Relaxed structures from a DFT study of P substituting for Co at the coincidence interface of Si-terminated CoSi2(111) with β-Si3N4(0001)

They can include metastable forms and reference structures, such as a clean host or a free molecule. Learned potentials proposed many of the starting structures, and made any amorphous part.

A periodic cell (Co19N32PSi64), relaxed in r2SCAN with the first 26 atoms held:
116
Lattice="7.5171 0 0 -3.7586 6.51 0 3.7586 -2.17 27.2728" pbc="T T T"
Si 3.755 2.171 0.519
Si 0.167 2.176 0.615
Si -1.964 5.275 0.615
Si 1.785 5.571 0.615
Si 9.728 -1.459 23.218
Si 5.142 -1.187 23.218
Si 7.67 2.648 23.218
N -0.004 4.341 23.22
N 2.367 0.247 23.263
N 6.115 1.931 23.263
N 2.783 4.335 23.263
N 8.937 -1.884 24.659
N 5.17 -0.29 24.659
N 8.434 2.176 24.659
Si 2.268 1.125 24.775
Si 5.404 1.406 24.775
N 3.755 2.171 24.774
Si 3.593 3.982 24.775
Si 9.295 -1.256 26.278
Si 5.535 -0.913 26.278
Si 7.711 2.172 26.278
Si 3.755 2.171 26.638
Co 7.246 -2.151 27.038
Co 9.51 0.845 27.038
Co 5.784 1.308 27.038
Co -0.004 4.341 27.212
Si 3.698 0.013 2.101
Si 5.648 3.2 2.102
Si 1.915 3.293 2.103
Si 7.511 -0.001 2.193
Co 0.048 2.181 2.869
Co 3.756 2.169 2.861
Co -1.9 5.375 2.87
Co 1.839 5.463 2.871
Si 1.893 1.061 3.64
Si 5.648 1.111 3.639
Si 3.726 4.338 3.64
Si -0.004 4.34 3.657
Si -0.004 2.172 5.172
Si 3.753 2.167 5.167
Si -1.882 5.42 5.173
Si 1.87 5.421 5.173
Co 1.876 1.09 5.924
Co 5.625 1.081 5.923
Co 3.758 4.332 5.924
Co -0.005 4.337 5.965
Si 3.744 0 6.709
Si 7.511 -0.002 6.684
Si 5.635 3.243 6.709
Si 1.879 3.259 6.711
Si 5.628 1.045 8.191
Si 1.85 1.114 8.192
Si 0.001 4.339 8.248
Si 3.799 4.35 8.192
Co 3.686 0.015 9.048
Co 7.518 -0.001 8.996
Co 5.662 3.183 9.048
Co 1.93 3.311 9.049
Si 3.759 2.17 9.646
Si 0.084 2.135 9.756
Si -1.95 5.37 9.755
Si 1.868 5.514 9.755
Si 3.585 -0.105 11.241
Si 5.818 3.157 11.241
Si 1.877 3.46 11.242
Si 7.518 0.001 11.272
Co 5.507 -0.833 12.154
Co 0.285 2.159 12.155
Co 5.488 5.186 12.154
P 3.761 2.17 12.271
Si 0.001 4.34 12.591
Si 1.865 0.811 12.937
Si 5.885 1.21 12.937
Si 3.529 4.491 12.937
Si 5.236 -1.121 14.429
Si 0.169 2.538 14.43
N 0 4.341 14.445
Si 5.871 5.096 14.43
N 2.328 0.285 14.548
N 6.107 1.876 14.548
N 2.839 4.352 14.548
N 5.138 -0.242 15.934
N 0.978 2.182 15.935
N 5.157 4.573 15.935
Si 2.371 1.19 15.985
Si 5.301 1.46 15.985
N 3.758 2.171 15.966
Si 3.601 3.863 15.985
Si 5.135 -1.155 17.401
N 2.354 0.227 17.419
N 6.143 1.927 17.419
Si 0.188 2.641 17.402
N -0.002 4.341 17.384
N 2.775 4.358 17.419
Si 5.949 5.027 17.402
N 5.153 -0.217 18.857
Si 2.383 1.146 18.884
Si 5.331 1.494 18.884
N 0.99 2.156 18.858
N 3.756 2.171 18.878
Si 3.555 3.873 18.884
N 5.126 4.574 18.858
Si 9.699 -1.492 20.319
Si 5.129 -1.145 20.319
N 2.36 0.219 20.338
N 6.144 1.938 20.338
Si 7.715 2.639 20.319
N -0.003 4.341 20.305
N 2.764 4.356 20.338
N 5.158 -0.226 21.776
Si 2.377 1.158 21.802
Si 5.322 1.484 21.802
N 0.979 2.155 21.776
N 3.755 2.171 21.804
Si 3.567 3.871 21.802
N 5.13 4.583 21.776

A periodic cell (Co19N32PSi64), relaxed in r2SCAN with the first 26 atoms held:
116
Lattice="7.5171 0 0 -3.7586 6.51 0 3.7586 -2.17 27.2728" pbc="T T T"
Si 3.755 2.171 0.519
Si 0.167 2.176 0.615
Si -1.964 5.275 0.615
Si 1.785 5.571 0.615
Si 9.728 -1.459 23.218
Si 5.142 -1.187 23.218
Si 7.67 2.648 23.218
N -0.004 4.341 23.22
N 2.367 0.247 23.263
N 6.115 1.931 23.263
N 2.783 4.335 23.263
N 8.937 -1.884 24.659
N 5.17 -0.29 24.659
N 8.434 2.176 24.659
Si 2.268 1.125 24.775
Si 5.404 1.406 24.775
N 3.755 2.171 24.774
Si 3.593 3.982 24.775
Si 9.295 -1.256 26.278
Si 5.535 -0.913 26.278
Si 7.711 2.172 26.278
Si 3.755 2.171 26.638
Co 7.246 -2.151 27.038
Co 9.51 0.845 27.038
Co 5.784 1.308 27.038
Co -0.004 4.341 27.212
Si 3.693 -0.045 2.096
Si 5.637 3.144 2.091
Si 1.916 3.228 2.097
Si 7.502 -0.071 2.188
Co 0.039 2.106 2.851
Co 3.748 2.103 2.857
Co -1.912 5.312 2.859
Co 1.834 5.394 2.86
Si 1.883 0.986 3.63
Si 5.635 1.038 3.631
Si -0.016 4.265 3.609
Si 3.717 4.264 3.631
Si -0.013 2.033 5.151
Si 3.74 2.036 5.154
Si -1.905 5.285 5.151
Si 1.857 5.302 5.156
Co 1.859 0.934 5.911
Co 5.621 0.952 5.92
Co -0.023 4.204 5.89
Co 3.735 4.205 5.915
Si 1.854 3.107 6.635
Si 3.737 -0.143 6.665
Si 7.495 -0.143 6.695
Si 5.618 3.114 6.661
Si 1.842 0.875 8.195
Si 5.608 0.901 8.201
Si -0.034 4.135 8.168
Si 3.764 4.145 8.196
Co 1.851 3.036 8.915
Co 3.713 -0.219 8.976
Co 7.48 -0.193 9.026
Co 5.648 3.054 8.975
Si 1.845 5.19 9.513
Si 3.753 1.98 9.671
Si -0.014 1.974 9.758
Si -1.933 5.207 9.753
Si 3.545 -0.073 11.209
Si 1.925 2.953 11.15
Si 5.638 3 11.231
Si 7.626 -0.058 11.31
P 1.83 5.294 11.8
Co 3.751 2.012 11.979
Co 5.514 5.165 12.12
Co 0.126 2.028 12.19
Si -0.094 4.179 12.523
Si 1.994 0.908 12.929
Si 3.706 4.055 12.931
Si 5.562 1.294 13.19
N 0.106 4.494 14.319
Si 0.17 2.604 14.449
Si -1.614 5.161 14.411
Si 5.301 -0.866 14.465
N 2.871 4.518 14.459
N 2.307 0.34 14.567
N 6.068 2.139 14.669
Si 3.587 3.982 15.938
N 5.174 4.642 15.925
N 5.172 -0.108 16.019
Si 2.363 1.26 15.988
N 0.974 2.261 15.952
N 3.724 2.279 15.97
Si 5.287 1.612 16.067
Si 5.145 -1.072 17.433
N 2.355 0.295 17.422
Si 0.194 2.723 17.423
N 0.01 4.423 17.381
N 2.784 4.443 17.406
Si 5.951 5.095 17.395
N 6.141 2.035 17.492
N 5.157 -0.159 18.897
Si 2.385 1.198 18.891
Si 5.332 1.551 18.925
N 0.998 2.215 18.872
N 3.757 2.224 18.891
Si 3.56 3.927 18.867
N 5.129 4.63 18.851
Si 9.699 -1.457 20.316
Si 5.132 -1.115 20.331
N 2.36 0.253 20.337
Si 7.719 2.676 20.334
N -0.003 4.375 20.313
N 2.767 4.388 20.335
N 6.149 1.976 20.373
N 5.155 -0.21 21.792
Si 2.379 1.172 21.807
Si 5.319 1.497 21.812
N 0.986 2.173 21.783
N 3.755 2.187 21.812
Si 3.569 3.888 21.794
N 5.129 4.603 21.772

A slab (Co19N32PSi64), relaxed in r2SCAN with the first 26 atoms held:
116
Lattice="7.5171 0 0 -3.7586 6.51 0 0 0 38.84" pbc="T T F"
Si 0.153 2.648 15.513
N -0.004 4.341 15.516
Si -1.548 5.051 15.513
Si 1.383 5.323 15.513
N 2.367 0.247 15.559
N 6.115 1.93 15.559
N 2.783 4.335 15.559
N 0.917 2.176 16.954
N -2.339 4.626 16.954
N 1.41 6.22 16.954
Si 2.268 1.125 17.071
Si 5.404 1.406 17.071
N 3.755 2.171 17.07
Si 3.593 3.981 17.071
Si 0.194 2.171 18.574
Si -1.982 5.254 18.574
Si 1.775 5.597 18.574
Si 3.755 2.171 18.934
Co 1.993 0.845 19.334
Co 5.784 1.308 19.334
Co 3.487 4.359 19.334
Co -0.004 4.341 19.508
Si 7.513 0.001 20.088
Si 3.926 0.006 20.184
Si 1.795 3.105 20.184
Si 5.544 3.401 20.184
N -0.004 4.341 6.496
N 2.316 0.265 6.724
N 6.125 1.878 6.724
N 2.824 4.37 6.724
Si -0.029 2.67 6.978
Si -1.438 5.198 6.978
Si 1.456 5.154 6.978
Si 2.369 1.163 8.144
Si 5.32 1.474 8.144
Si 3.575 3.875 8.144
N 3.755 2.171 8.186
N 1.012 2.252 8.244
N -2.321 4.505 8.244
N 1.297 6.265 8.244
N 2.315 0.242 9.672
N 6.145 1.888 9.672
Si 0.178 2.627 9.723
N -0.004 4.341 9.679
N 2.804 4.383 9.672
Si -1.579 5.04 9.724
Si 1.389 5.355 9.723
Si 2.382 1.146 11.143
Si 5.329 1.494 11.143
N 3.755 2.171 11.148
Si 3.554 3.872 11.143
N 0.991 2.161 11.164
N -2.389 4.569 11.164
N 1.386 6.292 11.164
N 2.36 0.224 12.619
N 6.138 1.936 12.618
Si 0.191 2.638 12.618
N -0.004 4.341 12.608
N 2.766 4.352 12.618
Si -1.576 5.023 12.618
Si 1.374 5.361 12.618
Si 2.376 1.156 14.087
Si 5.322 1.484 14.087
N 0.975 2.151 14.074
N 3.755 2.171 14.099
Si 3.566 3.872 14.087
N -2.39 4.588 14.074
N 1.403 6.284 14.074
Si 1.889 1.03 21.678
Si 5.672 1.127 21.677
Si 3.699 4.353 21.678
Si -0.005 4.341 21.766
Co 3.807 0.013 22.446
Co 1.858 3.201 22.444
Co 5.596 3.295 22.446
Co 3.753 6.508 22.435
Si -0.037 2.167 23.22
Si 3.754 2.17 23.238
Si 1.891 5.397 23.22
Si -1.869 5.453 23.22
Si 7.511 0.002 24.744
Si 3.764 0.005 24.755
Si 1.871 3.245 24.755
Si 5.623 3.263 24.755
Co -0.015 2.165 25.508
Co -1.885 5.435 25.508
Co 1.881 5.419 25.507
Co 3.753 2.169 25.557
Si 1.866 1.084 26.307
Si 5.636 1.076 26.306
Si -0.005 4.339 26.287
Si 3.756 4.343 26.306
Si -0.01 2.177 27.785
Si 3.751 2.164 27.846
Si -1.872 5.414 27.786
Si 1.863 5.409 27.785
Co 1.853 1.071 28.646
Co 5.648 1.066 28.645
Co -0.006 4.334 28.608
Co 3.755 4.357 28.646
Si 3.752 6.506 29.218
Si -1.877 3.253 29.359
Si 1.866 3.255 29.359
Si -0.008 6.496 29.359
Si -0.006 4.33 30.842
Si 1.943 1.117 30.882
Si 5.561 1.116 30.881
Si 3.754 4.248 30.881
Co 3.752 0.003 31.711
Co 1.885 3.24 31.712
Co 5.621 3.238 31.711
P 3.754 6.502 32.087
Si 3.753 2.16 32.292
Si -0.005 2.352 32.448
Si -1.721 5.32 32.448
Si 1.71 5.322 32.446
